Relaxed structures from a DFT study of gaseous CuCl2; name: copper dichloride

They can include metastable forms and fragments. An ion may have rearranged or come apart. Learned potentials proposed many of the starting structures.

The neutral form of CuCl2 (2 Cl and 1 Cu atoms, doublet), relaxed in ωB97X-D3(BJ):
3
pbc="F F F"
Cu 0 0.004 -0.001
Cl -1.818 0.221 0.937
Cl 1.818 -0.225 -0.937

The cation of CuCl2 (2 Cl and 1 Cu atoms, charge +1, singlet), relaxed in ωB97X-D3(BJ):
3
pbc="F F F"
Cu -1.223 -0.076 0.841
Cl 0.376 1.013 -0.507
Cl 0.846 -0.937 -0.334

The anion of CuCl2 (2 Cl and 1 Cu atoms, charge -1, singlet), relaxed in ωB97X-D3(BJ):
3
pbc="F F F"
Cu -0.002 -0.003 -0.003
Cl -1.89 0.253 0.983
Cl 1.892 -0.25 -0.98
